Relaxed structures: P4/nmm BiOCl(001) on P41212 TeO2(100)

7 cells of BiOCl(001) on 3 of TeO2(100), with [120] along [011]; the film is strained by +3.9% and −1.2% in the plane and −1.6% along its normal. The learned potential PET-MAD placed the film on the substrate, for up to three pairs of terminations. DFT then relaxed up to 6 Å on each side of the interface, with the rest of the substrate held and the rest of the film rigid, and the same atoms of each slab alone.

The interface (42 Bi, 42 Cl, 138 O and 48 Te atoms), relaxed in r2SCAN+rVV10:
270
Lattice="4.7759 7.6001 0 -9.5518 7.6001 0 0 0 56" pbc="T T F"
Te -4.876 7.51 7.549
Te -0.1 7.51 7.549
Te 4.676 7.51 7.549
O -6.37 6.397 7.724
O -1.594 6.397 7.724
O 3.181 6.397 7.724
O -0.716 1.507 8.286
O -5.492 9.107 8.286
O -0.716 9.107 8.286
O -3.124 4.142 8.52
O 1.652 4.142 8.52
O -3.124 11.742 8.52
O -8.668 6.99 9.107
O -3.892 6.99 9.107
O 0.884 6.99 9.107
Te -2.534 5.553 9.505
Te 2.242 5.553 9.505
Te -2.534 13.153 9.505
Te -2.299 2.028 9.758
Te -7.075 9.628 9.758
Te -2.299 9.628 9.758
O -1.153 3.411 10.341
O -5.928 11.011 10.341
O -1.153 11.011 10.341
O -6.433 8.184 10.847
O -1.657 8.184 10.847
O 3.119 8.184 10.847
O -4.053 5.252 10.94
O 0.723 5.252 10.94
O -4.053 12.852 10.94
O 1.242 2.409 11.403
O -3.534 10.009 11.403
O 1.242 10.009 11.403
Te -4.66 3.823 12.008
Te 0.116 3.823 12.008
Te -4.66 11.423 12.008
Te -4.909 7.614 12.169
Te -0.133 7.615 12.169
Te 4.643 7.615 12.169
O -6.035 6.19 12.718
O -1.259 6.19 12.718
O 3.517 6.19 12.718
O -0.656 1.411 13.345
O -3.045 4.289 13.268
O 1.731 4.289 13.268
O -5.432 9.011 13.345
O -0.656 9.011 13.345
O -3.045 11.889 13.268
O -8.396 7.111 13.844
O -3.62 7.111 13.844
O 1.155 7.111 13.844
Te -2.497 5.7 14.392
Te 2.279 5.7 14.392
Te -2.497 13.3 14.392
Te -2.279 1.9 14.61
Te -7.055 9.5 14.61
Te -2.279 9.5 14.61
O -1.155 3.311 15.157
O -5.931 10.911 15.157
O -1.155 10.911 15.157
O -4.119 5.211 15.656
O 0.656 5.211 15.656
O -6.507 8.089 15.733
O -1.731 8.089 15.733
O 3.045 8.089 15.733
O -4.119 12.811 15.656
O 1.233 2.389 16.232
O -3.543 9.989 16.232
O 1.233 9.989 16.232
Te -4.667 3.8 16.78
Te 0.109 3.8 16.78
Te -4.667 11.4 16.78
Te -4.885 7.6 16.998
Te -0.109 7.6 16.998
Te 4.667 7.6 16.998
O -6.008 6.189 17.545
O -1.233 6.189 17.545
O 3.543 6.189 17.545
O -3.045 4.289 18.044
O 1.731 4.289 18.044
O -3.045 11.889 18.044
O -0.656 1.411 18.121
O -5.432 9.011 18.121
O -0.656 9.011 18.121
O -8.396 7.111 18.62
O -3.62 7.111 18.62
O 1.155 7.111 18.62
Te -2.497 5.7 19.168
Te 2.279 5.7 19.168
Te -2.497 13.3 19.168
Te -2.279 1.9 19.386
Te -7.055 9.5 19.386
Te -2.279 9.5 19.386
O -1.155 3.311 19.933
O -5.931 10.911 19.933
O -1.155 10.911 19.933
O -4.119 5.211 20.432
O 0.656 5.211 20.432
O -4.119 12.811 20.432
O -6.507 8.089 20.509
O -1.731 8.089 20.509
O 3.045 8.089 20.509
O 1.259 2.394 21.049
O -3.522 9.993 21.05
O 1.245 9.991 21.055
Te -4.656 3.813 21.59
Te 0.136 3.814 21.596
Te -4.649 11.411 21.589
Te -4.893 7.612 21.754
Te -0.131 7.631 21.766
Te 4.673 7.62 21.75
O -5.995 6.187 22.336
O -1.233 6.204 22.366
O 3.568 6.211 22.381
O -0.691 1.441 22.83
O -5.495 9.021 22.843
O -3.114 4.365 22.915
O 1.678 4.378 22.893
O -0.748 9.031 22.864
O -3.098 11.967 22.907
O -8.353 7.208 23.384
O -3.627 7.177 23.424
O 1.176 7.207 23.383
Te -7.245 5.805 23.977
Te -2.474 5.798 23.982
Te 2.296 5.817 23.985
Te 2.528 9.32 24.213
Te -2.272 9.338 24.288
Te -7.005 9.358 24.252
O -5.678 10.827 24.618
O -0.953 3.19 24.663
O -0.982 10.822 24.71
O 3.123 7.927 25.208
O -6.425 8.02 25.313
O -1.674 7.982 25.316
O 0.645 5.342 25.352
O -4.023 12.919 25.396
O -3.99 5.215 25.494
O 1.574 2.678 26.012
O 1.495 10.034 25.978
O -3.292 10.171 26.073
Te 0.084 3.771 26.157
Te 0.115 11.25 26.214
Te -4.705 11.372 26.165
Cl -0.086 0.136 28.845
Cl 1.311 5.559 28.833
Cl -4.195 6.63 28.842
Cl -0.756 8.821 28.849
Cl -2.791 12.106 28.839
Cl -2.188 3.408 28.903
Cl -6.239 9.839 28.89
Bi 0.605 2.823 30.208
Bi -4.867 3.934 30.213
Bi -1.467 6.11 30.19
Bi -6.9 7.198 30.162
Bi 1.949 8.272 30.164
Bi -3.498 9.341 30.174
Bi -5.543 12.641 30.202
O -1.108 1.757 31.394
O 2.302 3.929 31.397
O -0.43 4.475 31.44
O -3.158 5.02 31.408
O 2.978 6.644 31.436
O 0.252 7.183 31.389
O -2.477 7.729 31.437
O -5.196 8.27 31.396
O -7.934 8.813 31.446
O 0.937 9.896 31.448
O -1.8 10.44 31.399
O -4.518 10.984 31.435
O -3.849 13.699 31.398
O -5.894 5.563 31.453
Bi 1.265 5.556 32.649
Bi -0.765 8.817 32.649
Bi -6.211 9.906 32.648
Bi -0.088 0.128 32.652
Bi -2.129 3.383 32.654
Bi -4.193 6.642 32.659
Bi -2.823 12.071 32.651
Cl 0.593 2.842 33.962
Cl -4.865 3.928 33.962
Cl -1.453 6.099 33.962
Cl -6.912 7.185 33.962
Cl 1.958 8.271 33.962
Cl -3.5 9.356 33.962
Cl -5.547 12.614 33.962
Cl -0.088 0.129 36.098
Cl -2.135 3.386 36.098
Cl 1.276 5.558 36.098
Cl -4.182 6.643 36.098
Cl -0.771 8.815 36.098
Cl -6.229 9.901 36.098
Cl -2.818 12.072 36.098
Bi 0.59 2.842 37.409
Bi -4.868 3.928 37.409
Bi -1.457 6.1 37.409
Bi -6.915 7.185 37.409
Bi 1.954 8.271 37.409
Bi -3.504 9.357 37.409
Bi -5.551 12.614 37.409
O -1.115 1.757 38.629
O 2.296 3.928 38.629
O -3.162 5.014 38.629
O 0.25 7.185 38.629
O -5.208 8.271 38.629
O -1.797 10.442 38.629
O -3.844 13.7 38.629
O -0.433 4.47 38.67
O -5.891 5.556 38.67
O 2.979 6.642 38.67
O -2.479 7.728 38.67
O -7.938 8.813 38.67
O 0.932 9.899 38.67
O -4.526 10.985 38.67
Bi -0.086 0.13 39.889
Bi -2.133 3.388 39.889
Bi 1.278 5.559 39.889
Bi -4.18 6.645 39.889
Bi -0.769 8.816 39.889
Bi -6.227 9.902 39.889
Bi -2.816 12.073 39.889
Cl 0.593 2.842 41.2
Cl -4.865 3.928 41.2
Cl -1.453 6.099 41.2
Cl -6.912 7.185 41.2
Cl 1.958 8.271 41.2
Cl -3.5 9.356 41.2
Cl -5.547 12.614 41.2
Cl -0.088 0.129 43.336
Cl -2.135 3.386 43.336
Cl 1.276 5.558 43.336
Cl -4.182 6.643 43.336
Cl -0.771 8.815 43.336
Cl -6.229 9.901 43.336
Cl -2.818 12.072 43.336
Bi 0.582 2.844 44.651
Bi -4.876 3.93 44.651
Bi -1.465 6.101 44.651
Bi -6.923 7.187 44.651
Bi 1.947 8.273 44.651
Bi -3.511 9.358 44.651
Bi -5.558 12.616 44.651
O -1.119 1.758 45.859
O 2.293 3.929 45.859
O -0.435 4.473 45.905
O -3.166 5.015 45.859
O -5.893 5.559 45.905
O 2.976 6.645 45.905
O 0.246 7.186 45.859
O -2.482 7.73 45.905
O -5.212 8.272 45.859
O -7.94 8.816 45.905
O 0.93 9.902 45.905
O -1.801 10.444 45.859
O -4.528 10.987 45.905
O -3.848 13.701 45.859
Bi -0.098 0.126 47.115
Bi -2.145 3.383 47.115
Bi 1.266 5.555 47.115
Bi -4.192 6.641 47.115
Bi -0.781 8.812 47.115
Bi -6.239 9.898 47.115
Bi -2.827 12.069 47.115
Cl 0.594 2.847 48.468
Cl -4.864 3.932 48.468
Cl -1.453 6.104 48.468
Cl -6.911 7.189 48.468
Cl 1.959 8.275 48.468
Cl -3.499 9.361 48.468
Cl -5.546 12.618 48.468

The strained slab of P4/nmm BiOCl(001) alone (42 Bi, 42 Cl and 42 O atoms), relaxed in r2SCAN+rVV10:
126
Lattice="4.7759 7.6001 0 -9.5518 7.6001 0 0 0 33.6" pbc="T T F"
Cl -0.083 0.132 6.98
Cl -2.13 3.389 6.98
Cl 1.282 5.561 6.98
Cl -4.176 6.647 6.98
Cl -0.765 8.818 6.98
Cl -6.223 9.904 6.98
Cl -2.812 12.075 6.98
Bi 0.596 2.844 8.333
Bi -4.862 3.93 8.333
Bi -1.451 6.101 8.333
Bi -6.909 7.187 8.333
Bi 1.96 8.273 8.333
Bi -3.498 9.358 8.333
Bi -5.545 12.615 8.333
O -1.108 1.759 9.544
O 2.303 3.931 9.544
O -3.155 5.016 9.544
O 0.256 7.188 9.544
O -5.202 8.273 9.544
O -1.791 10.445 9.544
O -3.837 13.702 9.544
O -0.428 4.473 9.589
O -5.886 5.558 9.589
O 2.984 6.644 9.589
O -2.475 7.73 9.589
O -7.933 8.815 9.589
O 0.937 9.901 9.589
O -4.521 10.987 9.589
Bi -0.088 0.132 10.797
Bi -2.135 3.389 10.797
Bi 1.276 5.561 10.797
Bi -4.182 6.646 10.797
Bi -0.77 8.818 10.797
Bi -6.229 9.903 10.797
Bi -2.817 12.075 10.797
Cl 0.601 2.843 12.114
Cl -4.857 3.929 12.114
Cl -1.446 6.1 12.114
Cl -6.904 7.186 12.114
Cl 1.965 8.271 12.114
Cl -3.493 9.357 12.114
Cl -5.539 12.614 12.114
Cl -0.081 0.13 14.25
Cl -2.128 3.387 14.25
Cl 1.284 5.559 14.25
Cl -4.175 6.644 14.25
Cl -0.763 8.816 14.25
Cl -6.221 9.901 14.25
Cl -2.81 12.073 14.25
Bi 0.597 2.843 15.561
Bi -4.861 3.929 15.561
Bi -1.45 6.1 15.561
Bi -6.908 7.186 15.561
Bi 1.962 8.272 15.561
Bi -3.496 9.358 15.561
Bi -5.543 12.615 15.561
O -1.107 1.757 16.781
O 2.304 3.929 16.781
O -0.425 4.471 16.822
O -3.154 5.015 16.781
O -5.883 5.557 16.822
O 2.986 6.643 16.822
O 0.257 7.186 16.781
O -2.472 7.728 16.822
O -5.201 8.272 16.781
O -7.93 8.814 16.822
O 0.939 9.9 16.822
O -1.79 10.443 16.781
O -4.519 10.986 16.822
O -3.836 13.7 16.781
Bi -0.079 0.131 18.041
Bi -2.126 3.388 18.041
Bi 1.286 5.56 18.041
Bi -4.173 6.646 18.041
Bi -0.761 8.817 18.041
Bi -6.219 9.903 18.041
Bi -2.808 12.074 18.041
Cl 0.601 2.843 19.352
Cl -4.857 3.929 19.352
Cl -1.446 6.1 19.352
Cl -6.904 7.186 19.352
Cl 1.965 8.271 19.352
Cl -3.493 9.357 19.352
Cl -5.539 12.614 19.352
Cl -0.081 0.13 21.488
Cl -2.128 3.387 21.488
Cl 1.284 5.559 21.488
Cl -4.175 6.644 21.488
Cl -0.763 8.816 21.488
Cl -6.221 9.901 21.488
Cl -2.81 12.073 21.488
Bi 0.59 2.845 22.803
Bi -4.868 3.93 22.803
Bi -1.457 6.102 22.803
Bi -6.915 7.188 22.803
Bi 1.954 8.273 22.803
Bi -3.504 9.359 22.803
Bi -5.551 12.616 22.803
O -1.111 1.758 24.011
O 2.3 3.93 24.011
O -3.158 5.016 24.011
O 0.253 7.187 24.011
O -5.205 8.273 24.011
O -1.793 10.444 24.011
O -3.84 13.701 24.011
O -0.427 4.474 24.057
O -5.886 5.56 24.057
O 2.984 6.645 24.057
O -2.474 7.731 24.057
O -7.932 8.817 24.057
O 0.937 9.902 24.057
O -4.521 10.988 24.057
Bi -0.091 0.127 25.268
Bi -2.138 3.384 25.268
Bi 1.274 5.556 25.268
Bi -4.184 6.641 25.268
Bi -0.773 8.813 25.268
Bi -6.231 9.899 25.268
Bi -2.82 12.07 25.268
Cl 0.602 2.847 26.62
Cl -4.856 3.933 26.62
Cl -1.445 6.104 26.62
Cl -6.903 7.19 26.62
Cl 1.966 8.276 26.62
Cl -3.492 9.362 26.62
Cl -5.539 12.619 26.62
